Relaxed structures from a DFT study of a regular Ge-Ge bond near the interface of GeO2 on Ge(001)

They can include metastable forms and reference structures, such as a clean host or a free molecule. Learned potentials proposed many of the starting structures, and made any amorphous part.

A reaction's end (Ge124H8O63), relaxed in r2SCAN:
195
Lattice="11.3532 0 0 0 11.3532 0 0.4811 -0.3806 28.5721" pbc="T T T"
O 4.995 4.839 0.1
H 4.339 9.272 0.052
O 5.778 0.582 0.587
O 3.154 2.83 0.813
O 8.567 8.225 0.783
H 11.133 5.43 1.009
Ge 7.207 1.371 1.312
Ge 2.021 7.437 1.291
Ge 9.751 9.471 1.304
Ge 1.962 1.651 1.426
Ge 4.273 4.032 1.504
Ge 10.173 4.362 1.529
Ge 3.854 9.165 1.479
Ge 7.442 7.109 1.656
Ge 8.595 11.187 2.643
Ge 0.173 2.749 2.746
Ge 2.936 5.633 2.744
Ge 0.184 8.399 2.653
Ge 3.045 11.179 2.692
Ge 5.91 2.794 2.823
Ge 5.725 8.354 2.851
Ge 8.734 5.596 3.023
Ge 4.481 1.257 4.145
Ge 10.062 1.262 4.079
Ge 1.515 9.882 4.14
Ge 1.543 4.195 4.186
Ge 7.178 9.858 4.163
Ge 7.251 4.17 4.312
Ge 4.388 6.907 4.272
Ge 10.208 7.047 4.26
Ge 3.013 2.723 5.522
Ge 8.7 2.688 5.594
Ge 2.951 8.423 5.572
Ge 8.668 8.457 5.561
Ge 0.104 11.256 5.581
Ge 5.843 11.256 5.648
Ge 5.805 5.545 5.707
Ge 0.191 5.582 5.675
Ge 1.562 1.332 6.958
Ge 7.275 1.308 7.048
Ge 10.094 4.137 7.023
Ge 7.264 7.026 7.003
Ge 4.392 9.822 7.008
Ge 10.058 9.845 7.033
Ge 4.386 4.099 7.056
Ge 1.594 7.004 7.063
Ge 2.967 -0.092 8.388
Ge 0.174 2.731 8.429
Ge 8.66 5.58 8.403
Ge 5.834 8.419 8.43
Ge 11.486 8.41 8.437
Ge 8.667 -0.104 8.48
Ge 5.836 2.71 8.454
Ge 2.996 5.561 8.467
Ge 4.381 1.298 9.84
Ge 7.251 4.175 9.828
Ge 1.575 9.834 9.82
Ge 10.116 1.316 9.863
Ge 1.568 4.139 9.883
Ge 4.435 6.988 9.857
Ge 10.06 6.982 9.853
Ge 7.231 9.831 9.886
Ge 8.689 2.776 11.226
Ge 3.011 8.437 11.238
Ge 5.764 -0.117 11.273
Ge 11.534 -0.127 11.261
Ge 3.007 2.719 11.298
Ge 5.826 5.552 11.271
Ge 11.483 5.568 11.265
Ge 8.652 8.397 11.294
Ge 7.194 1.386 12.568
Ge 1.588 7.005 12.614
Ge 1.609 1.253 12.704
Ge 4.42 4.154 12.729
Ge 10.088 4.151 12.709
Ge 7.197 6.977 12.7
Ge 10.125 9.813 12.68
Ge 4.37 9.832 12.753
Ge 8.61 -0.042 13.891
Ge 5.852 2.725 14.138
Ge 11.553 2.686 14.061
Ge 2.959 5.606 14.072
Ge 8.635 5.582 14.095
Ge 0.245 8.387 14.103
Ge 5.756 8.37 14.147
Ge 2.983 -0.118 14.256
Ge 7.278 9.864 15.324
Ge 10.042 1.269 15.361
Ge 10.127 6.952 15.447
Ge 1.616 4.116 15.467
Ge 4.501 1.277 15.633
Ge 7.257 4.172 15.567
Ge 4.251 7.018 15.628
Ge 1.576 9.774 15.727
Ge 9.151 8.925 16.522
Ge 10.87 10.772 16.675
Ge 8.951 2.901 16.797
Ge 11.319 5.286 16.804
Ge 6.009 -0.192 16.892
Ge 3.32 3.041 16.907
Ge 5.629 5.461 16.877
O 10.126 4.092 17.34
H 11.644 8.445 17.338
Ge 2.977 8.388 17.353
O 4.486 4.248 17.52
H 11.379 7.831 17.665
H 6.914 0.661 17.78
H 0.569 5.776 18.105
O 6.357 6.458 18.164
O 8.558 8.636 18.174
O 10.807 0.101 18.326
O 8.486 2.179 18.354
O 2.525 2.45 18.376
Ge 4.737 9.737 18.406
O 2.229 7.434 18.744
O 3.968 11.085 19.261
O 6.742 3.927 19.557
O 5.598 8.785 19.643
Ge 6.374 7.219 19.744
O 10.766 7.358 19.667
Ge 9.269 8.296 19.73
O 1.109 9.712 19.742
Ge 8.253 3.053 19.842
Ge 11.061 10.757 19.898
Ge 2.598 2.948 20.048
Ge 1.059 7.978 19.955
O 9.616 4.069 20.223
O 3.841 4.146 20.291
O 1.105 3.757 20.417
O 7.973 7.407 20.471
O 9.697 9.819 20.497
Ge 5.498 4.418 20.711
Ge 3.969 0.234 20.921
O 11.459 0.728 20.927
O 5.604 6.15 20.914
O 2.832 1.545 21.059
O 8.039 1.934 21.165
O 5.59 0.732 21.34
Ge 10.973 3.914 21.313
O 1.4 7.594 21.625
O 3.518 10.217 21.895
Ge 6.571 1.94 22.121
O 5.885 3.554 22.187
O 10.976 5.419 22.153
Ge 11.229 1.086 22.62
O 10.699 2.744 22.573
O 5.708 8.411 22.596
Ge 0.494 6.724 22.863
O 10.047 -0.016 23.225
Ge 4.44 9.498 23.186
O 3.394 2.822 23.583
O 1.282 0.954 23.657
O 7.741 6.445 23.735
O 10.495 7.564 23.652
O 6.988 1.545 23.752
Ge 6.15 7.196 23.807
H 3.912 3.529 23.988
O 1.737 6.24 24.004
O 4.713 6.155 24.016
O 3.253 8.634 24.132
O 5.04 10.84 24.137
Ge 2.095 2.207 24.569
Ge 9.275 6.741 24.639
Ge 3.231 6.953 24.61
O 7.938 10.37 24.637
Ge 6.572 0.112 24.652
Ge 9.543 -0.269 24.887
O 0.98 3.511 24.876
O 10.061 5.254 25.135
O 6.067 8.272 25.201
O 10.504 9.793 25.543
H 9.54 0.99 25.73
O 2.809 1.482 25.99
Ge 11.264 4.305 25.987
O 8.771 7.651 26.064
O 6.42 0.685 26.3
O 3.135 6.761 26.348
O 1.721 10.146 26.496
Ge 7.125 8.033 26.558
O 10.395 3.01 26.804
O 11.798 7.71 26.911
Ge 11.528 9.432 26.884
Ge 2.66 0.134 27.072
O 0.914 5.089 27.199
O 6.41 6.616 27.281
Ge 1.746 6.634 27.44
O 6.933 9.471 27.537
O 4.204 10.764 27.47
O 8.111 4.345 27.647
Ge 5.942 10.942 27.562
Ge 9.354 3.226 28.21
Ge 6.947 5.41 28.436
O 10.799 9.912 28.406
O 1.775 0.657 28.489
O 8.606 1.65 28.514

A reaction's end (Ge124H8O63), relaxed in r2SCAN:
195
Lattice="11.3532 0 0 0 11.3532 0 0.4811 -0.3806 28.5721" pbc="T T T"
O 5.003 4.828 0.106
H 4.357 9.269 0.06
O 5.784 0.556 0.6
O 3.161 2.819 0.82
O 8.575 8.222 0.786
H 11.144 5.415 1.013
Ge 7.21 1.362 1.314
Ge 2.028 7.433 1.28
Ge 9.758 9.468 1.307
Ge 1.968 1.644 1.441
Ge 4.279 4.023 1.51
Ge 10.18 4.349 1.53
Ge 3.863 9.161 1.485
Ge 7.45 7.105 1.658
Ge 8.603 11.182 2.648
Ge 2.941 5.628 2.743
Ge 0.193 8.392 2.652
Ge 3.053 11.172 2.703
Ge 0.179 2.742 2.757
Ge 5.915 2.784 2.829
Ge 5.733 8.348 2.858
Ge 8.742 5.588 3.024
Ge 10.07 1.254 4.089
Ge 1.523 9.872 4.146
Ge 4.49 1.249 4.155
Ge 1.552 4.191 4.192
Ge 7.187 9.852 4.17
Ge 7.26 4.162 4.316
Ge 4.394 6.899 4.275
Ge 10.217 7.039 4.263
Ge 3.022 2.717 5.531
Ge 8.708 2.681 5.601
Ge 2.96 8.414 5.579
Ge 8.678 8.45 5.567
Ge 0.113 11.246 5.589
Ge 5.812 5.537 5.711
Ge 0.201 5.576 5.684
Ge 5.853 11.248 5.657
Ge 1.571 1.325 6.966
Ge 10.103 4.13 7.03
Ge 7.272 7.018 7.009
Ge 4.401 9.814 7.015
Ge 10.068 9.836 7.044
Ge 7.285 1.3 7.058
Ge 4.396 4.092 7.066
Ge 1.607 6.996 7.073
Ge 2.978 -0.1 8.395
Ge 0.182 2.723 8.438
Ge 8.67 5.573 8.41
Ge 0.145 8.401 8.448
Ge 5.841 8.41 8.439
Ge 8.677 -0.11 8.492
Ge 5.847 2.702 8.464
Ge 3.01 5.554 8.482
Ge 4.392 1.289 9.849
Ge 7.264 4.167 9.838
Ge 1.589 9.826 9.829
Ge 10.125 1.311 9.878
Ge 1.578 4.131 9.893
Ge 4.451 6.979 9.877
Ge 10.073 6.97 9.862
Ge 7.239 9.82 9.896
Ge 8.703 2.778 11.243
Ge 0.194 -0.136 11.269
Ge 5.775 -0.125 11.284
Ge 3.015 2.71 11.306
Ge 5.85 5.543 11.29
Ge 11.493 5.556 11.282
Ge 3.019 8.428 11.254
Ge 8.663 8.384 11.3
Ge 7.205 1.384 12.574
Ge 1.589 7 12.633
Ge 1.615 1.246 12.713
Ge 4.425 4.15 12.734
Ge 10.101 4.148 12.742
Ge 7.236 6.959 12.724
Ge 10.132 9.803 12.682
Ge 4.381 9.824 12.766
Ge 8.63 -0.043 13.889
Ge 5.854 2.717 14.138
Ge 11.563 2.671 14.085
Ge 2.968 5.6 14.083
Ge 5.784 8.357 14.143
Ge 11.586 8.375 14.124
Ge 8.678 5.587 14.159
Ge 2.978 -0.13 14.262
Ge 7.319 9.845 15.309
Ge 10.06 1.235 15.386
Ge 1.628 4.108 15.481
Ge 4.506 1.258 15.624
Ge 7.264 4.152 15.571
Ge 10.183 6.947 15.557
Ge 4.278 7.017 15.619
Ge 1.559 9.76 15.732
Ge 9.173 8.925 16.569
Ge 10.888 10.747 16.729
Ge 8.947 2.87 16.807
Ge 6.023 -0.213 16.863
Ge 3.338 3.03 16.904
Ge 11.36 5.25 16.886
Ge 5.643 5.45 16.877
O 10.115 4.074 17.332
Ge 2.975 8.403 17.29
O 4.492 4.245 17.521
H 6.909 0.693 17.71
H 0.613 5.621 18.218
O 6.405 6.426 18.164
O 8.448 8.806 18.196
O 10.767 0.108 18.367
O 8.459 2.156 18.364
O 2.531 2.454 18.375
Ge 4.729 9.743 18.392
O 2.141 7.405 18.581
O 4.013 -0.24 19.263
O 10.721 7.444 19.326
H 7.626 10.858 19.537
O 6.714 3.9 19.568
O 5.513 8.731 19.631
O 1.15 9.713 19.642
Ge 6.373 7.214 19.73
Ge 9.241 8.345 19.682
Ge 8.229 3.035 19.849
Ge 0.996 7.974 19.794
Ge 11.108 10.743 19.915
Ge 2.598 2.965 20.042
H 7.2 10.901 20.142
O 9.61 4.036 20.192
O 3.826 4.176 20.295
O 1.099 3.763 20.407
O 7.977 7.429 20.446
O 9.807 9.751 20.57
Ge 5.486 4.427 20.722
Ge 3.969 0.251 20.926
O 5.624 6.154 20.92
O 11.523 0.691 20.963
O 2.841 1.568 21.059
O 8.025 1.966 21.215
Ge 10.959 3.902 21.293
O 5.572 0.749 21.411
O 1.273 7.586 21.477
O 3.505 10.238 21.896
O 10.91 5.427 22.097
Ge 6.553 1.974 22.165
O 5.859 3.583 22.212
Ge 11.246 1.083 22.641
O 10.714 2.74 22.564
O 5.699 8.438 22.587
Ge 0.445 6.736 22.781
O 10.043 0 23.237
Ge 4.428 9.517 23.186
O 3.401 2.824 23.602
O 10.467 7.569 23.613
O 1.284 0.962 23.695
O 7.72 6.445 23.703
O 6.962 1.578 23.796
Ge 6.13 7.2 23.779
O 1.722 6.259 23.884
H 3.909 3.548 23.988
O 4.687 6.162 23.962
O 3.23 8.642 24.109
O 5.02 10.844 24.163
Ge 2.099 2.225 24.593
Ge 9.256 6.74 24.606
Ge 3.199 6.952 24.551
O 7.917 10.384 24.625
Ge 6.552 0.126 24.669
Ge 9.523 -0.262 24.893
O 0.989 3.54 24.878
O 10.049 5.255 25.101
O 6.042 8.252 25.191
O 10.475 9.794 25.55
H 9.515 0.992 25.742
O 2.806 1.514 26.025
Ge 11.242 4.313 25.976
O 8.752 7.642 26.036
O 6.41 0.684 26.322
O 3.094 6.719 26.283
Ge 7.108 8.019 26.541
O 1.7 10.183 26.474
O 10.382 3.01 26.788
O 11.803 7.728 26.891
Ge 11.521 9.447 26.878
Ge 2.654 0.146 27.083
O 0.866 5.107 27.202
O 6.403 6.606 27.282
Ge 1.736 6.636 27.417
O 6.922 9.458 27.52
O 4.191 10.759 27.48
Ge 5.932 10.929 27.573
O 8.118 4.347 27.651
Ge 9.356 3.22 28.209
Ge 6.95 5.407 28.44
O 10.804 9.913 28.411
O 1.772 0.647 28.508
O 8.601 1.646 28.512

A reaction's end (Ge124H8O63), relaxed in r2SCAN:
195
Lattice="11.3532 0 0 0 11.3532 0 0.4811 -0.3806 28.5721" pbc="T T T"
O 4.984 4.803 0.105
H 4.331 9.269 0.059
O 5.773 0.538 0.584
O 3.135 2.793 0.831
O 8.562 8.207 0.78
H 11.136 5.393 1.032
Ge 7.197 1.346 1.301
Ge 2.018 7.42 1.273
Ge 9.746 9.451 1.307
Ge 1.949 1.621 1.473
Ge 4.258 4 1.509
Ge 10.162 4.327 1.525
Ge 3.845 9.149 1.485
Ge 7.432 7.088 1.644
Ge 0.175 8.367 2.647
Ge 8.58 11.162 2.643
Ge 2.917 5.608 2.737
Ge 3.036 11.148 2.719
Ge 0.149 2.719 2.763
Ge 5.895 2.759 2.823
Ge 5.712 8.325 2.849
Ge 8.715 5.564 3.011
Ge 10.043 1.228 4.091
Ge 1.499 9.845 4.148
Ge 4.472 1.226 4.157
Ge 1.524 4.171 4.188
Ge 7.158 9.83 4.16
Ge 7.236 4.139 4.309
Ge 4.371 6.878 4.269
Ge 10.191 7.011 4.252
Ge 2.992 2.691 5.522
Ge 8.644 8.419 5.549
Ge 8.677 2.655 5.598
Ge 2.932 8.386 5.577
Ge 11.439 11.218 5.588
Ge 0.169 5.55 5.679
Ge 5.785 5.511 5.704
Ge 5.827 11.219 5.656
Ge 1.544 1.299 6.963
Ge 10.073 4.1 7.028
Ge 7.243 6.991 7.004
Ge 4.369 9.787 7.014
Ge 10.028 9.801 7.022
Ge 7.255 1.27 7.053
Ge 4.364 4.065 7.053
Ge 1.573 6.969 7.066
Ge 0.15 2.693 8.437
Ge 8.635 5.539 8.408
Ge 5.809 8.382 8.434
Ge 11.446 8.366 8.429
Ge 2.943 11.223 8.398
Ge 5.807 2.669 8.45
Ge 2.975 5.522 8.466
Ge 8.648 11.205 8.476
Ge 7.222 4.126 9.825
Ge 1.52 9.797 9.805
Ge 4.361 1.264 9.851
Ge 10.092 1.265 9.864
Ge 1.547 4.107 9.887
Ge 4.407 6.948 9.86
Ge 10.04 6.932 9.862
Ge 7.21 9.794 9.886
Ge 8.662 2.721 11.216
Ge 2.937 8.387 11.207
Ge 5.759 -0.144 11.277
Ge 2.971 2.682 11.303
Ge 5.801 5.5 11.27
Ge 11.467 5.527 11.286
Ge 8.625 8.351 11.291
Ge 11.503 11.182 11.278
Ge 7.193 1.35 12.602
Ge 1.574 1.222 12.719
Ge 4.381 4.117 12.733
Ge 10.073 4.072 12.699
Ge 7.189 6.911 12.694
Ge 1.548 6.981 12.656
Ge 4.293 9.801 12.672
Ge 10.091 9.755 12.692
Ge 8.582 -0.125 13.929
Ge 5.617 8.283 14.018
Ge 11.503 2.617 14.111
Ge 5.821 2.702 14.14
Ge 8.645 5.498 14.086
Ge 2.914 5.554 14.095
Ge 2.983 -0.14 14.229
Ge 11.544 8.365 14.162
Ge 7.066 9.784 15.178
Ge 9.997 1.181 15.44
Ge 1.585 4.063 15.511
Ge 10.155 6.806 15.487
Ge 4.483 1.256 15.641
Ge 7.225 4.149 15.562
Ge 4.213 7 15.616
Ge 1.561 9.812 15.707
H 9.871 9.668 15.798
Ge 8.816 8.632 16.295
Ge 8.878 2.841 16.796
Ge 3.345 3.048 16.93
Ge 11.306 5.196 16.913
Ge 5.656 5.505 16.877
Ge 5.975 11.096 16.855
Ge 11.237 11.105 16.968
O 10.03 4.053 17.332
Ge 2.928 8.421 17.266
O 4.539 4.253 17.487
H 6.978 0.551 17.674
H 10.516 9.952 17.662
O 8.407 8.988 17.991
O 6.414 6.48 18.177
H 0.491 5.64 18.253
O 8.466 2.082 18.356
O 2.589 2.552 18.448
Ge 4.665 9.752 18.395
O 11.494 0.707 18.48
O 2.062 7.434 18.539
O 3.991 -0.203 19.257
O 10.662 7.651 19.261
Ge 9.245 8.673 19.491
O 6.899 3.959 19.574
O 5.463 8.764 19.639
O 1.218 9.79 19.624
Ge 6.439 7.317 19.73
Ge 8.355 2.992 19.841
Ge 0.952 8.07 19.754
Ge 11.334 11.011 19.876
Ge 2.755 3.074 20.104
O 9.828 3.872 20.119
O 3.996 4.299 20.249
O 9.798 10.186 20.207
O 8.027 7.766 20.354
O 1.296 3.876 20.605
Ge 5.657 4.476 20.718
Ge 4.059 0.283 20.923
O 5.868 6.196 20.97
O 3.076 1.701 21.124
O 0.457 0.689 21.164
O 8.129 1.944 21.218
Ge 11.072 3.89 21.343
O 5.712 0.674 21.352
O 1.189 7.642 21.433
O 3.521 10.297 21.895
Ge 6.635 1.935 22.13
O 10.86 5.444 22.069
O 5.94 3.546 22.173
O 10.79 2.762 22.638
O 5.68 8.463 22.571
Ge 0.394 6.767 22.739
Ge 11.336 1.11 22.775
Ge 4.417 9.541 23.184
O 10.099 0.025 23.292
O 10.425 7.59 23.591
O 3.476 2.881 23.718
O 7.696 6.442 23.671
Ge 6.105 7.198 23.736
O 6.99 1.568 23.782
O 1.691 6.294 23.819
O 1.338 1.013 23.872
O 4.653 6.167 23.906
H 3.958 3.639 24.073
O 3.215 8.658 24.094
O 5.013 10.858 24.172
Ge 3.168 6.959 24.507
Ge 9.226 6.742 24.582
O 7.913 10.376 24.599
Ge 6.555 0.126 24.659
Ge 2.163 2.308 24.705
Ge 9.507 -0.265 24.919
O 1.051 3.633 24.934
O 10.04 5.265 25.074
O 6.011 8.228 25.167
O 10.425 9.774 25.588
H 9.468 0.976 25.783
Ge 11.223 4.348 25.985
O 8.715 7.614 26.026
O 2.841 1.616 26.161
O 3.067 6.677 26.235
O 6.418 0.674 26.316
O 1.656 10.281 26.421
Ge 7.07 7.994 26.521
O 10.37 3.022 26.77
O 0.489 7.773 26.877
Ge 11.525 9.482 26.883
Ge 2.653 0.173 27.107
O 0.793 5.156 27.246
O 6.364 6.587 27.273
Ge 1.736 6.646 27.407
O 6.893 9.435 27.5
O 4.179 10.739 27.456
O 8.098 4.334 27.64
Ge 5.919 10.914 27.556
Ge 9.342 3.212 28.195
Ge 6.925 5.391 28.428
O 10.813 9.914 28.43
O 8.591 1.635 28.503
O 1.762 0.585 28.555

A reaction's end (Ge124H8O63), relaxed in HSE06:
195
Lattice="11.3532 0 0 0 11.3532 0 0.4811 -0.3806 28.5721" pbc="T T T"
O 4.993 4.856 0.138
H 4.315 9.297 0.069
O 5.795 0.562 0.581
O 8.57 8.239 0.816
O 3.15 2.835 0.851
H 11.147 5.436 1.027
Ge 7.2 1.36 1.326
Ge 2.017 7.432 1.304
Ge 9.755 9.477 1.328
Ge 1.96 1.655 1.446
Ge 4.269 4.036 1.525
Ge 10.178 4.37 1.539
Ge 3.845 9.169 1.502
Ge 7.444 7.116 1.663
Ge 0.182 8.396 2.668
Ge 3.035 11.181 2.714
Ge 8.592 11.189 2.662
Ge 0.168 2.751 2.758
Ge 5.903 2.786 2.833
Ge 2.931 5.637 2.76
Ge 5.723 8.354 2.862
Ge 8.73 5.598 3.031
Ge 10.059 1.265 4.091
Ge 4.475 1.257 4.159
Ge 1.538 4.197 4.197
Ge 1.508 9.88 4.154
Ge 7.173 9.859 4.176
Ge 7.248 4.167 4.317
Ge 4.384 6.91 4.283
Ge 10.204 7.047 4.271
Ge 3.009 2.725 5.531
Ge 8.697 2.69 5.601
Ge 2.948 8.425 5.58
Ge 8.664 8.457 5.568
Ge 0.099 11.256 5.591
Ge 5.801 5.544 5.711
Ge 0.187 5.582 5.684
Ge 5.839 11.256 5.658
Ge 1.558 1.334 6.963
Ge 10.09 4.138 7.03
Ge 7.261 7.025 7.005
Ge 4.388 9.823 7.016
Ge 10.052 9.846 7.04
Ge 7.272 1.31 7.054
Ge 4.382 4.1 7.061
Ge 1.591 7.005 7.069
Ge 2.963 -0.09 8.391
Ge 0.171 2.731 8.432
Ge 8.657 5.583 8.406
Ge 5.832 8.419 8.431
Ge 11.481 8.411 8.441
Ge 8.663 -0.102 8.485
Ge 5.832 2.712 8.457
Ge 2.993 5.562 8.47
Ge 4.378 1.299 9.842
Ge 7.247 4.177 9.829
Ge 1.572 9.836 9.82
Ge 10.113 1.317 9.864
Ge 1.565 4.139 9.884
Ge 4.432 6.99 9.856
Ge 10.057 6.984 9.855
Ge 7.227 9.831 9.888
Ge 8.687 2.779 11.223
Ge 3.009 8.439 11.235
Ge 5.761 -0.116 11.271
Ge 11.53 -0.126 11.26
Ge 3.004 2.721 11.297
Ge 5.822 5.553 11.269
Ge 11.481 5.569 11.264
Ge 8.649 8.399 11.295
Ge 7.192 1.388 12.56
Ge 1.587 7.007 12.609
Ge 1.606 1.252 12.7
Ge 4.415 4.157 12.726
Ge 10.086 4.152 12.705
Ge 7.193 6.98 12.695
Ge 4.366 9.833 12.75
Ge 10.122 9.816 12.679
Ge 8.607 -0.037 13.887
Ge 5.848 2.723 14.126
Ge 11.55 2.687 14.055
Ge 2.955 5.61 14.069
Ge 8.632 5.583 14.085
Ge 0.245 8.391 14.095
Ge 5.754 8.372 14.14
Ge 2.979 -0.118 14.248
Ge 7.275 9.868 15.316
Ge 10.039 1.273 15.357
Ge 10.128 6.954 15.433
Ge 1.612 4.116 15.46
Ge 7.252 4.17 15.549
Ge 4.497 1.277 15.619
Ge 4.25 7.024 15.62
Ge 1.573 9.775 15.716
Ge 9.156 8.93 16.503
Ge 10.871 10.776 16.668
Ge 8.942 2.904 16.788
Ge 11.309 5.285 16.791
Ge 6.002 -0.189 16.884
Ge 3.319 3.039 16.892
Ge 5.629 5.458 16.858
O 10.107 4.105 17.311
Ge 2.973 8.394 17.336
H 11.641 8.429 17.276
O 4.489 4.243 17.48
H 11.39 7.813 17.616
H 6.909 0.668 17.768
H 0.562 5.778 18.091
O 6.372 6.429 18.148
O 8.567 8.637 18.15
O 10.823 0.092 18.32
O 8.471 2.189 18.34
O 2.543 2.447 18.364
Ge 4.732 9.739 18.396
O 2.215 7.435 18.709
O 3.982 11.071 19.279
O 6.752 3.926 19.566
O 10.762 7.365 19.625
O 5.604 8.762 19.594
Ge 6.381 7.208 19.714
Ge 9.269 8.297 19.703
O 1.105 9.694 19.721
Ge 8.254 3.048 19.835
Ge 1.051 7.966 19.924
Ge 11.074 10.748 19.888
Ge 2.611 2.944 20.032
O 9.629 4.037 20.215
O 3.854 4.137 20.266
O 1.112 3.73 20.402
O 7.975 7.408 20.436
O 9.706 9.813 20.466
Ge 5.5 4.42 20.7
Ge 3.984 0.232 20.93
O 11.499 0.686 20.938
O 5.608 6.148 20.882
O 2.866 1.556 21.049
O 8.029 1.938 21.159
Ge 10.986 3.894 21.299
O 5.594 0.738 21.356
O 1.371 7.582 21.594
O 3.537 10.23 21.918
Ge 6.572 1.95 22.121
O 11.002 5.392 22.14
O 5.884 3.557 22.17
O 10.719 2.716 22.546
Ge 11.271 1.072 22.621
O 5.697 8.398 22.601
Ge 0.488 6.715 22.843
O 10.118 -0.041 23.247
Ge 4.452 9.497 23.2
O 3.406 2.872 23.631
O 10.482 7.529 23.637
O 1.324 0.986 23.651
O 7.729 6.428 23.725
O 6.975 1.565 23.754
Ge 6.142 7.179 23.798
H 3.918 3.575 24.04
O 4.703 6.152 24.016
O 1.739 6.258 23.975
O 3.272 8.63 24.145
O 5.072 10.826 24.145
Ge 2.107 2.232 24.589
Ge 9.26 6.719 24.625
Ge 3.225 6.95 24.606
O 7.954 10.406 24.62
Ge 6.586 0.132 24.654
Ge 9.564 -0.268 24.89
O 0.969 3.507 24.904
O 10.049 5.246 25.142
O 6.071 8.247 25.189
O 10.473 9.792 25.603
H 9.568 1.005 25.712
O 2.805 1.506 26.012
Ge 11.247 4.303 25.999
O 8.751 7.629 26.041
O 6.43 0.676 26.305
O 3.113 6.738 26.337
Ge 7.117 8.018 26.548
O 1.698 10.2 26.492
O 10.381 3.019 26.822
Ge 11.535 9.452 26.913
O 0.478 7.742 26.953
Ge 2.664 0.154 27.082
O 0.881 5.109 27.203
O 6.416 6.611 27.288
Ge 1.746 6.629 27.449
O 6.908 9.457 27.512
O 4.205 10.778 27.462
Ge 5.941 10.936 27.559
O 8.096 4.329 27.687
Ge 9.35 3.224 28.231
Ge 6.942 5.413 28.448
O 10.83 9.915 28.446
O 1.794 0.663 28.506
O 8.621 1.652 28.559
